Relaxed structures: amorphous SiO2/HfO2 with an oxide layer of 75% Ta and 25% C

Each slab has the added oxide between SiO2 below and HfO2 above. Learned potentials melted, quenched and relaxed it. DFT then relaxed only its middle, for up to 12 steps.

A slab (C2Hf24O115Si24Ta6), relaxed in r2SCAN:
171
Lattice="10.5 0 0 0 10.5 0 0 0 30" pbc="T T F"
O 3.967 4.629 5.183
O 3.258 1.998 5.418
O 1.226 3.705 5.474
O 4.621 7.228 5.516
Si 2.859 3.557 5.778
O 6.643 5.344 5.846
Si 5.016 5.669 5.93
O 9.648 1.973 6.246
O 9.304 4.615 6.226
O 6.356 9.007 6.18
O 3.869 9.921 6.235
O 8.404 7.239 6.284
Si 4.815 8.59 6.45
O 8.76 9.915 6.407
Si 10.417 3.417 6.457
Si 8.084 5.656 6.611
Si 3.644 0.997 6.665
Si 7.81 8.662 6.812
Si 8.967 0.831 7.195
O 5.014 1.647 7.253
O 2.965 3.715 7.389
O 4.716 5.544 7.508
O 2.458 1.23 7.807
O 7.546 1.38 7.753
O 0.539 3.223 7.975
O 4.599 8.04 7.979
O 8.011 5.58 8.239
O 2.336 6.853 8.163
Si 2.073 2.758 8.341
Si 6.07 1.26 8.4
Si 3.93 6.607 8.405
O 7.625 8.585 8.445
O 9.85 0.458 8.489
O 5.637 10.237 8.769
O 10.43 6.488 8.963
O 0.984 8.976 9.055
Si 1.228 7.408 9.203
Si 8.971 5.969 9.513
Si 6.524 9.125 9.544
Si 0.12 10.162 9.682
O 5.987 2.165 9.75
O 2.538 3.057 9.812
O 4.186 6.07 9.917
O 9.102 4.559 10.267
O 5.571 8.109 10.391
O 1.067 0.657 10.507
O 8.368 7.096 10.535
O 1.916 7.359 10.699
O 9.854 9.319 10.838
O 7.418 9.62 10.785
Si 4.914 6.87 11.087
Si 5.893 2.574 11.332
Si 8.54 8.543 11.315
O 9.868 2.279 11.404
Si 2.855 3.379 11.354
O 4.489 3.46 11.521
Si 8.972 3.609 11.567
O 1.992 4.71 11.729
O 7.355 3.264 11.754
Si 0.717 1.452 11.888
C 1.339 7.582 11.898
O 0.374 6.683 12.136
O 2.109 2.244 12.219
O 5.769 5.892 12.174
O 5.619 1.278 12.258
O 4.002 7.068 12.487
O 9.826 4.427 12.72
Si 0.763 5.19 12.713
O 1.665 8.438 12.659
O 8.463 8.28 12.89
C 4.777 6.127 13.07
O 0.38 0.663 13.212
Si 5.754 0.715 13.781
O 6.825 10.031 13.753
O 1.431 5.334 14.141
O 4.571 5.591 14.126
Si 8.009 9.053 14.257
O 4.358 0.141 14.378
O 6.307 1.964 14.673
O 9.205 9.927 14.894
O 9.393 2.25 15.022
Ta 0.14 0.684 15.174
O 1.642 9.802 15.295
O 1.742 1.981 15.421
O 3.616 7.817 15.364
O 7.479 8.073 15.412
Hf 2.553 6.097 15.528
Ta 3.385 9.597 15.678
Ta 7.724 2.608 15.753
O 7.458 4.343 16.274
O 3.284 4.471 16.383
O 1.086 6.686 16.619
O 5.847 9.966 16.796
Ta 2.416 2.904 16.864
O 10.478 0.611 17.03
O 4.009 1.72 17.203
O 7.691 1.645 17.294
O 0.722 3.793 17.272
Hf 7.192 8.435 17.341
O 8.781 6.622 17.648
O 3.37 9.646 17.607
Hf 7.39 5.289 18.128
O 6.105 6.921 18.107
Ta 4.897 0.361 18.189
Hf 0.126 7.152 18.215
O 8.805 9.011 18.248
O 0.861 8.975 18.34
O 6.255 3.644 18.725
O 2.159 2.667 18.821
O 8.913 4.153 18.944
O 2.704 7.209 18.912
Hf 10.052 10.449 18.882
O 9.883 1.962 19.117
Ta 0.293 3.658 19.134
O 5.81 9.226 19.247
Hf 7.863 2.288 19.293
O 6.01 1.248 19.462
O 0.719 5.558 19.516
Hf 2.441 9.097 19.658
O 3.72 0.261 19.866
O 8.275 0.365 20.136
O 1.154 0.184 20.199
O 6.934 5.673 20.179
Hf 5.705 7.268 20.215
O 4.32 5.61 20.498
Hf 2.441 1.724 20.602
Hf 5.688 4.084 20.585
Hf 2.376 6.318 20.612
Hf 6.567 10.281 20.848
O 0.923 3.135 20.937
O 1.153 7.963 20.865
O 3.958 8.142 21.014
O 4.09 2.873 21.061
O 7.381 3.002 21.076
O 7.229 8.381 21.057
O 2.377 1.519 22.684
O 5.874 1.521 22.682
O 9.372 1.519 22.679
O 2.376 6.769 22.682
O 5.87 6.77 22.684
O 9.375 6.768 22.679
O 2.378 4.046 22.875
O 5.871 4.047 22.876
O 9.376 4.044 22.874
O 2.377 9.296 22.875
O 5.873 9.298 22.874
O 9.375 9.296 22.874
Hf 0.627 2.93 23.162
Hf 4.124 2.929 23.166
Hf 7.623 2.93 23.164
Hf 0.625 8.181 23.161
Hf 4.125 8.179 23.165
Hf 7.624 8.181 23.163
Hf 2.377 0.265 24.266
Hf 5.875 0.267 24.266
Hf 9.376 0.269 24.264
Hf 2.377 5.516 24.266
Hf 5.874 5.515 24.268
Hf 9.376 5.516 24.263
O 0.621 1.562 24.636
O 4.129 1.56 24.642
O 7.627 1.56 24.639
O 0.622 6.81 24.632
O 4.125 6.809 24.64
O 7.626 6.807 24.633
O 0.628 4.368 24.689
O 4.123 4.365 24.697
O 7.624 4.366 24.69
O 0.627 9.62 24.687
O 4.126 9.617 24.693
O 7.624 9.618 24.689

A slab (C2Hf24O115Si24Ta6), relaxed in r2SCAN:
171
Lattice="10.5 0 0 0 10.5 0 0 0 30" pbc="T T F"
O 2.502 4.258 5.083
O 5.231 5.897 5.305
O 10.445 3.09 5.502
Si 3.899 4.96 5.733
O 7.493 2.953 5.927
O 7.966 6.501 5.962
Si 1.437 3.488 6.096
O 4.702 3.563 6.06
Si 9.06 3.06 6.442
Si 6.396 6.218 6.449
O 0.376 6.528 6.475
O 3.147 6.063 6.705
O 2.119 2.193 6.76
Si 6.14 3.351 6.809
Si 9.309 6.097 6.845
O 9.16 4.525 7.086
O 5.918 7.503 7.305
O 6.425 4.864 7.386
Si 1.668 5.991 7.396
O 9.197 1.808 7.475
O 1.319 4.409 7.456
O 5.834 2.175 7.879
O 5.696 10.062 8.044
O 3.481 0.656 8.125
Si 2.323 1.757 8.313
O 9.209 6.753 8.293
O 10.339 9.148 8.399
Si 5.029 0.92 8.544
Si 6.169 8.598 8.465
O 7.749 8.847 8.656
O 0.892 1.212 8.834
O 1.892 6.64 8.875
Si 9.128 8.178 8.929
Si 9.854 1.72 8.958
O 2.986 2.81 9.421
O 9.291 3.049 9.734
O 5.376 8.069 9.732
Si 10.49 9.585 9.993
O 9.629 0.492 10.098
O 5.238 0.961 10.136
Si 1.79 7.287 10.37
O 9.445 8.395 10.513
O 1.418 8.917 10.474
O 7.383 4.694 10.931
Si 2.837 2.914 11.07
Si 8.573 3.562 11.118
O 0.773 6.223 11.065
O 3.243 7.207 11.075
O 1.323 3.463 11.197
Si 4.715 7.87 11.171
Si 4.585 0.538 11.555
O 3.166 1.384 11.61
O 7.942 2.246 11.822
O 5.643 6.687 11.83
O 4.538 9.408 11.767
Si 0.696 4.816 11.877
O 3.658 4.018 12.005
O 9.663 4.334 12.051
Si 6.737 5.536 12.184
O 5.553 1.228 12.642
Si 7.154 1.319 12.882
O 7.895 6.333 13.002
O 7.681 10.315 13.063
O 1.578 5.144 13.201
O 6.276 4.374 13.268
Si 3.137 4.733 13.43
C 1.556 0.286 13.744
O 1.063 1.336 13.706
O 2.039 9.729 13.775
O 3.991 6.015 14.039
O 7.269 2.092 14.335
O 5.899 8.349 14.457
O 3.043 3.584 14.56
Si 8.077 6.241 14.609
Hf 7.706 9.396 14.808
Ta 6.835 3.754 15.025
O 8.606 4.739 15.045
O 8.668 7.629 15.063
O 9.398 10.468 15.18
O 6.551 5.921 15.305
Ta 4.969 7.073 15.382
O 3.766 1.254 15.63
Si 3.691 2.843 15.832
O 5.186 3.528 15.913
O 9.655 2.013 15.952
C 9.74 0.747 16.132
O 6.65 10.377 16.183
O 0.553 4.286 16.43
O 4.027 8.696 16.38
O 3.649 6.232 16.727
Hf 4.857 0.068 16.818
O 7.469 3.364 16.953
O 10.181 0.235 17.205
O 2.956 3.318 17.209
Ta 9.46 3.637 17.193
Hf 1.977 5.179 17.438
O 0.869 6.971 17.374
O 5.902 7.359 17.357
O 8.466 8.225 17.666
O 9.247 5.437 17.939
O 4.818 1.712 18.082
Ta 4.12 7.621 18.149
Ta 9.837 7.179 18.376
O 9.629 2.498 18.601
Hf 6.199 3.096 18.639
O 5.246 9.562 18.652
Hf 6.996 8.485 18.976
O 2.961 8.948 18.996
O 1.47 4.138 19.11
O 2.886 6.378 19.082
O 1.58 1.241 19.248
Hf 10.28 0.505 19.256
Hf 3.03 2.561 19.334
O 4.629 4.146 19.372
O 7.44 4.569 19.436
O 0.139 8.902 19.421
O 8.001 10.178 19.391
O 5.125 7.239 19.857
O 0.189 6.471 20.065
O 8.096 7.128 20.091
O 6.795 2.11 20.177
Hf 1.726 7.9 20.24
O 3.967 1.262 20.521
Hf 4.278 9.929 20.542
Hf 4.211 5.544 20.812
Hf 0.994 4.852 20.919
Ta 7.868 5.441 20.925
Hf 7.649 0.654 21.115
O 9.59 0.739 21.122
O 2.774 3.817 21.238
O 6.17 9.615 21.293
O 9.497 4.427 21.364
O 2.398 6.295 21.448
O 2.623 9.192 21.432
O 6.099 5.133 21.55
O 0.848 2.426 22.999
O 4.345 2.426 23
O 7.848 2.428 22.998
O 0.849 7.676 23.001
O 4.347 7.676 23.002
O 7.851 7.677 23.001
O 0.854 4.953 23.196
O 4.352 4.952 23.195
O 7.853 4.955 23.193
O 0.852 10.202 23.195
O 4.351 10.202 23.195
O 7.852 10.203 23.192
Hf 2.602 3.838 23.485
Hf 6.102 3.839 23.483
Hf 9.602 3.84 23.483
Hf 2.601 9.088 23.487
Hf 6.101 9.09 23.484
Hf 9.601 9.089 23.485
Hf 0.852 1.175 24.583
Hf 4.352 1.175 24.584
Hf 7.853 1.175 24.582
Hf 0.854 6.424 24.586
Hf 4.354 6.423 24.586
Hf 7.854 6.424 24.585
O 2.603 0.027 25.009
O 6.104 0.028 25.008
O 9.602 0.027 25.009
O 2.598 2.468 24.958
O 6.099 2.469 24.954
O 9.599 2.469 24.955
O 2.605 5.276 25.01
O 6.105 5.277 25.009
O 9.603 5.278 25.009
O 2.599 7.718 24.961
O 6.1 7.719 24.957
O 9.602 7.719 24.959

A slab (C2Hf24O115Si24Ta6), relaxed in r2SCAN:
171
Lattice="10.5 0 0 0 10.5 0 0 0 30" pbc="T T F"
O 4.016 4.548 5.356
O 9.2 5.596 5.428
O 5.059 8.904 5.436
O 1.372 5.433 5.475
O 3.246 7.139 5.535
O 6.581 5.103 5.562
O 7.426 7.683 5.601
O 5.934 2.507 5.719
O 7.062 10.428 5.674
O 8.515 2.015 5.823
O 2.529 9.743 5.814
Si 2.9 5.617 5.943
O 0.161 3.307 5.996
Si 5.436 4.038 6.027
Si 7.759 6.128 6.01
O 0.315 0.647 6.125
Si 0.003 4.905 6.149
Si 3.629 8.592 6.107
Si 6.535 8.962 6.103
Si 7.073 1.446 6.253
Si 9.963 1.967 6.525
Si 1.467 10.311 6.899
O 5.168 4.098 7.642
O 2.956 5.472 7.568
O 7.894 6.068 7.621
O 0.84 8.974 7.617
O 10.377 5.223 7.748
O 3.792 8.636 7.743
O 6.391 8.9 7.742
O 7.075 1.338 7.872
O 2.117 0.875 7.972
O 9.82 1.981 8.145
O 5.305 6.587 8.102
Si 4.356 5.309 8.367
O 4.625 1.343 8.451
Si 5.158 8.145 8.484
Si 9.157 5.873 8.601
Si 10.349 8.752 8.899
O 9.541 7.383 8.976
O 9.376 10.063 8.989
Si 6.094 1.647 9.094
Si 3.197 1.127 9.189
Si 9.836 1.042 9.505
O 6.505 3.102 9.666
O 8.639 4.882 9.783
O 3.939 5.128 9.881
O 5.243 8.472 10.056
O 3.513 10.351 10.16
O 6.118 0.543 10.305
O 2.985 2.357 10.261
O 0.698 8.715 10.254
O 0.723 0.744 10.426
Si 7.313 4.253 10.491
O 8.828 1.641 10.625
Si 4.996 9.935 10.711
O 6.32 5.475 10.839
Si 4.776 5.248 11.26
O 1.55 6.481 11.442
Si 0.884 9.854 11.354
Si 3.359 2.753 11.805
O 7.658 3.561 11.911
O 4.591 3.782 11.927
Si 8.743 2.397 12.069
O 4.221 6.482 12.098
O 2.159 9.26 12.197
O 10.139 3.16 12.326
O 5.084 9.786 12.318
Ta 2.576 7.363 12.503
O 10.212 10.008 12.492
O 2.148 3.469 12.594
O 3.721 1.447 12.685
O 8.417 7.125 12.746
Si 4.579 0.333 13.444
O 8.435 1.496 13.396
Si 0.814 3.135 13.399
C 8.396 8.027 13.462
O 0.843 1.643 14.075
O 1.619 6.854 14.116
O 4.073 7.978 14.13
O 8.378 8.939 14.216
Ta 10.133 0.24 14.283
O 5.816 0.956 14.274
O 0.596 4.178 14.628
O 5.706 5.31 14.621
O 3.637 10.116 14.601
C 3.619 8.81 14.918
Ta 7.266 1.64 15.284
O 0.66 9.594 15.28
Ta 1.668 5.536 15.399
O 3.298 4.875 15.504
O 8.963 0.795 15.665
O 7.098 3.371 15.739
O 3.071 8.508 16.025
Ta 5.398 4.7 16.2
O 4.527 2.977 16.64
O 6.838 1.011 17.043
O 1.024 6.248 17.041
Hf 1.698 9.788 17.027
O 3.368 0.386 17.218
O 4.515 6.122 17.274
O 0.733 0.979 17.373
O 7.027 5.731 17.44
Hf 4.049 1.87 18.186
O 0.195 9.006 18.419
O 2.496 8.429 18.63
O 2.3 3.078 18.717
O 5.989 3.158 18.729
O 6.013 8.252 18.707
Hf 7.332 1.633 18.823
Hf 0.76 6.982 18.839
Hf 4.148 7.176 18.771
Ta 7.285 6.693 18.936
O 9.29 2.505 18.961
O 9.102 7.298 18.952
Hf 0.776 1.634 19.14
O 5.485 0.723 19.472
O 2.641 6.065 19.616
O 2.63 0.744 19.696
O 0.262 5.21 19.789
O 7.911 10.424 19.77
O 5.495 6.038 19.866
O 7.809 5.242 20.135
Hf 9.427 9.132 20.14
Hf 2.233 4.254 20.311
Hf 6.021 9.504 20.326
O 0.3 0.121 20.448
Hf 9.325 3.946 20.375
Hf 5.925 4.161 20.402
Hf 2.186 9.511 20.401
O 4.126 8.59 20.728
O 4.067 3.374 20.793
O 0.657 8.028 20.836
O 7.519 2.817 20.874
O 0.649 2.961 20.887
O 7.574 8.149 20.861
O 2.349 4.143 22.492
O 5.851 4.144 22.491
O 9.349 4.143 22.49
O 2.348 9.395 22.503
O 5.851 9.394 22.501
O 9.347 9.395 22.506
O 2.349 1.614 22.691
O 5.846 1.615 22.692
O 9.347 1.616 22.692
O 2.349 6.869 22.696
O 5.847 6.868 22.695
O 9.349 6.868 22.696
Hf 0.599 2.729 22.973
Hf 4.098 2.728 22.975
Hf 7.597 2.73 22.973
Hf 0.599 7.983 22.988
Hf 4.099 7.981 22.986
Hf 7.598 7.982 22.987
Hf 2.348 0.146 24.085
Hf 5.848 0.144 24.085
Hf 9.347 0.147 24.087
Hf 2.348 5.391 24.078
Hf 5.847 5.391 24.078
Hf 9.347 5.39 24.078
O 0.598 4.095 24.448
O 4.099 4.095 24.448
O 7.601 4.096 24.448
O 0.598 1.291 24.502
O 4.096 1.289 24.506
O 7.596 1.291 24.504
O 0.598 6.535 24.507
O 4.097 6.535 24.508
O 7.596 6.536 24.506
O 0.599 9.349 24.463
O 4.102 9.347 24.46
O 7.596 9.349 24.462

A slab (C2Hf24O115Si24Ta6), relaxed in r2SCAN:
171
Lattice="10.5 0 0 0 10.5 0 0 0 30" pbc="T T F"
O 6.726 3.791 5.215
O 4.233 2.712 5.284
O 1.91 1.123 5.674
O 9.252 4.657 5.711
Si 5.255 3.833 5.9
O 4.84 5.424 5.878
O 0.233 6.815 6.028
O 0.331 9.541 6.05
Si 3.357 1.663 6.201
Si 7.985 3.82 6.242
O 4.16 0.255 6.428
O 8.543 8.26 6.503
O 8.288 2.269 6.561
Si 10.364 5.351 6.666
Si 10.164 8.204 6.663
Si 1.011 0.326 6.775
O 1.026 4.237 6.809
O 6.202 9.382 6.902
O 4.175 7.852 7.034
Si 4.406 6.244 7.244
Si 4.647 9.438 7.282
O 10.489 1.35 7.481
O 2.946 2.609 7.482
O 5.408 3.419 7.496
O 7.623 4.59 7.633
O 3.037 5.492 7.635
Si 7.622 9.087 7.556
Si 8.918 1.454 7.799
Si 2.288 4.052 7.81
O 8.337 10.475 7.893
O 1.908 10.267 8
O 9.9 5.67 8.198
O 10.433 8.205 8.277
Si 6.268 4.406 8.486
O 5.475 5.844 8.453
O 4.267 9.809 8.823
O 7.386 8.302 8.941
O 8.599 2.178 9.197
Si 10.288 6.881 9.204
O 1.89 3.738 9.36
Si 2.79 10.228 9.368
O 6.484 3.703 9.893
O 1.183 6.693 9.975
O 2.787 1.199 10.057
Si 7.563 2.583 10.355
O 9.222 7.172 10.37
O 2.358 9.04 10.41
Si 2.337 2.694 10.536
Si 7.81 7.943 10.455
O 6.821 1.217 10.814
Si 2.061 7.56 11.024
O 6.832 6.854 11.143
O 3.354 6.523 11.195
O 3.483 3.521 11.375
O 7.903 9.299 11.351
O 1.095 2.487 11.559
O 8.377 3.245 11.566
Si 7.309 0.182 11.968
Ta 3.48 5.145 12.437
O 1.471 7.604 12.516
O 5.384 5.159 12.637
Si 6.347 6.487 12.639
O 8.437 0.969 12.849
O 6.018 10.359 12.875
Si 8.582 2.593 13.034
Si 1.033 3.013 13.098
O 1.724 4.501 13.128
O 5.559 7.805 13.142
O 10.002 3.066 13.592
O 7.456 6.042 13.726
O 1.77 1.942 14.049
O 7.454 3.152 14.026
Si 5.751 9.184 13.952
O 3.336 6.215 14.075
O 9.945 6.859 14.367
Ta 1.258 7.033 14.402
O 7.113 9.067 14.896
O 4.522 9.508 14.895
O 4.853 3.628 15.084
Ta 6.534 4.449 15.079
O 1.63 8.65 15.235
Hf 8.173 7.206 15.421
O 5.605 6.114 15.516
Si 1.971 1.795 15.659
O 3.534 1.293 15.83
O 1.782 6.01 15.934
Ta 3.76 6.04 16.104
O 8.071 5.369 16.162
O 1.29 0.42 16.268
Hf 3.131 9.622 16.276
O 1.532 3.135 16.377
O 9.455 8.172 16.491
O 8.72 0.236 16.79
O 6.688 3.557 16.82
O 3.772 7.74 16.807
Hf 4.714 2.65 16.948
Ta 7.115 9.891 16.856
O 5.94 0.854 16.956
O 6.994 7.942 17.167
Hf 10.483 9.62 17.202
O 3.66 4.545 17.276
O 10.056 4.403 17.703
Ta 8.292 4.444 17.934
O 1.407 8.24 18.041
O 2.976 2.086 18.168
O 3.255 10.368 18.244
Hf 1.59 3.935 18.256
O 5.423 6.18 18.85
O 6.842 9.786 18.821
C 3.072 0.974 18.873
O 5.286 2.638 18.941
C 1.692 7.299 18.857
O 0.814 6.308 19.028
O 10.007 9.88 18.991
O 8.145 2.93 19.11
O 8.198 5.885 19.136
O 0.603 2.59 19.171
Hf 6.78 7.615 19.262
Hf 6.77 1.282 19.438
O 2.799 7.234 19.45
O 2.99 4.304 19.926
O 3.071 1.061 20.116
Hf 4.33 6.094 20.433
O 8.396 7.97 20.45
O 8.349 0.929 20.59
Hf 9.782 2.495 20.585
Hf 9.801 6.414 20.576
Hf 4.2 2.837 20.716
Hf 9.465 9.726 20.842
O 5.59 7.702 20.883
O 5.664 1.232 21.002
O 10.24 4.485 20.994
O 0.3 0.87 21.122
O 5.366 4.45 21.071
O 0.343 8.018 21.055
O 2.208 2.717 22.636
O 7.458 2.72 22.635
O 2.206 6.208 22.637
O 7.457 6.21 22.637
O 2.204 9.709 22.633
O 7.454 9.713 22.632
O 4.931 2.71 22.836
O 10.179 2.711 22.83
O 4.928 6.208 22.837
O 10.178 6.21 22.833
O 4.926 9.706 22.83
O 10.177 9.712 22.824
Hf 0.792 0.961 23.116
Hf 6.04 0.958 23.117
Hf 0.795 4.461 23.12
Hf 6.045 4.46 23.123
Hf 0.791 7.96 23.116
Hf 6.04 7.958 23.119
Hf 3.456 2.707 24.223
Hf 8.706 2.709 24.22
Hf 3.454 6.205 24.225
Hf 8.706 6.21 24.222
Hf 3.453 9.704 24.22
Hf 8.705 9.71 24.216
O 2.158 0.962 24.59
O 4.598 0.952 24.643
O 7.409 0.964 24.589
O 9.85 0.958 24.641
O 2.161 4.46 24.598
O 4.604 4.456 24.649
O 7.412 4.463 24.599
O 9.854 4.459 24.643
O 2.157 7.957 24.592
O 4.599 7.957 24.647
O 7.41 7.965 24.59
O 9.85 7.963 24.642

A slab (C2Hf24O115Si24Ta6), relaxed in r2SCAN:
171
Lattice="10.5 0 0 0 10.5 0 0 0 31" pbc="T T F"
O 2.177 1.953 5.465
O 4.917 3.121 5.727
O 10.025 1.533 5.883
O 7.594 2.522 5.979
O 1.139 9.95 5.985
O 7.888 10.375 6.112
Si 1.027 1.058 6.243
Si 3.613 2.255 6.238
O 4.228 0.771 6.412
Si 8.544 1.323 6.528
O 7.317 7.693 6.509
Si 6.32 3.353 6.564
O 6.665 4.953 6.572
O 0.892 7.412 6.724
O 9.104 5.886 6.845
O 3.289 8.769 6.863
Si 1.653 8.799 7.032
O 0.946 4.78 7.066
Si 7.343 9.203 7.112
Si 7.544 6.204 7.152
Si 0.102 6.146 7.374
Si 4.272 9.977 7.382
O 3.107 3.1 7.538
O 5.803 9.532 7.504
O 1.308 1.248 7.849
O 6.145 2.661 8.043
Si 2.081 4.221 8.073
O 8.712 1.345 8.172
O 3.034 5.487 8.429
O 8.376 9.32 8.392
O 1.35 9.315 8.574
O 7.179 6.339 8.731
O 3.615 0.023 8.767
Si 2.012 0.276 8.96
O 10.498 6.438 8.953
Si 8.544 0.18 9.296
O 1.462 3.804 9.52
Si 5.833 2.971 9.608
O 5.138 4.409 9.565
O 4.7 6.953 9.602
Si 4.001 5.524 9.69
Si 6.278 6.911 9.946
O 6.601 8.445 10.146
O 7.184 0.375 10.167
O 1.785 1.008 10.332
O 8.922 4.931 10.309
O 7.207 3.046 10.408
Si 10.004 6.108 10.443
O 4.871 1.975 10.476
O 9.599 0.161 10.574
Si 1.776 4.402 11.008
O 3.179 5.217 11.045
O 9.422 7.451 11.119
Si 8.42 3.698 11.211
Si 6.744 9.656 11.15
O 9.592 2.596 11.352
O 0.663 5.5 11.411
O 6.402 6.14 11.356
Si 1.937 1.535 11.836
O 5.385 10.156 11.827
Si 9.723 1.097 11.946
Si 4.818 1.17 11.889
O 1.895 3.145 11.998
O 7.821 9.206 12.269
O 3.307 0.987 12.417
Si 8.96 8.081 12.542
O 0.687 0.898 12.604
O 7.981 4.178 12.674
O 5.56 1.941 13.106
Hf 6.884 5.704 13.185
O 8.799 0.993 13.292
O 10.199 8.693 13.379
O 8.344 6.921 13.489
O 5.831 7.317 14.397
Si 8.77 1.486 14.846
O 6.365 4.623 14.812
O 4.275 0.123 15.021
Ta 5.348 1.639 14.996
O 9.455 2.976 15.017
O 2.158 7.094 15.009
O 10.341 6.019 15.053
Hf 0.356 8.099 15.111
O 7.207 1.59 15.239
O 4.366 3.196 15.379
C 6.322 7.494 15.523
O 3.84 5.918 15.703
C 3.223 7.067 15.701
O 1.441 9.585 15.702
O 7.077 8.446 15.909
O 9.426 0.556 16.001
Ta 9.869 4.552 15.972
Ta 5.227 4.672 16.279
O 3.682 8.044 16.357
O 6.208 6.569 16.512
Hf 3.073 10.143 16.537
O 9.628 8.3 16.765
O 5.291 1.425 17.043
O 2.372 1.506 17.032
O 8.533 5.275 17.073
O 0.74 4.266 17.175
O 6.515 3.739 17.535
Hf 7.989 7.292 17.554
O 3.912 4.21 17.758
Hf 9.457 10.18 17.774
Ta 2.944 2.739 18.281
O 3.892 9.903 18.435
O 0.799 10.013 18.447
O 7.695 0.94 18.528
Ta 6.146 2.004 18.619
O 8.027 8.922 18.669
O 1.905 6.304 19.116
O 6.68 6.47 19.055
Hf 7.713 4.614 19.184
Hf 0.516 4.818 19.156
O 9.374 6.353 19.164
O 4.23 1.836 19.317
O 9.377 3.667 19.433
O 1.755 3.308 19.567
O 6.427 3.356 19.978
O 9.475 0.064 20.188
Ta 4.128 10.304 20.199
Hf 0.923 9.982 20.425
Hf 7.545 9.992 20.38
O 5.973 0.829 20.452
O 5.517 8.861 20.481
O 2.425 0.851 20.654
O 2.854 8.855 20.655
Hf 2.339 6.904 20.871
Hf 6.026 6.955 20.901
O 4.212 5.99 21.146
Hf 9.39 6.971 21.062
O 0.501 8.115 21.093
O 0.615 5.46 21.214
O 7.706 5.468 21.205
O 7.812 8.148 21.286
O 4.192 2.88 22.113
O 0.69 2.821 22.172
O 7.732 2.8 22.22
O 4.259 0.328 22.342
O 7.733 0.303 22.331
O 0.586 0.322 22.367
Hf 2.454 1.85 22.538
Hf 5.942 1.871 22.527
Hf 9.463 1.872 22.653
O 2.432 6.287 22.958
O 5.934 6.286 22.953
O 9.446 6.283 22.957
Hf 0.704 4.749 23.157
Hf 4.204 4.753 23.155
Hf 7.708 4.75 23.155
O 2.437 8.857 23.635
O 5.942 8.859 23.623
O 9.437 8.853 23.638
O 2.453 3.764 23.654
O 5.954 3.766 23.652
O 9.452 3.76 23.662
Hf 0.682 9.956 24.182
Hf 4.184 9.958 24.172
Hf 7.685 9.958 24.183
O 2.442 0.794 24.337
O 5.941 0.794 24.339
O 9.443 0.79 24.355
Hf 2.439 7.189 24.764
Hf 5.94 7.194 24.758
Hf 9.443 7.186 24.765
O 0.694 5.935 24.902
O 4.193 5.939 24.896
O 7.693 5.941 24.893
O 0.689 8.376 25.483
O 4.195 8.38 25.475
O 7.683 8.379 25.484
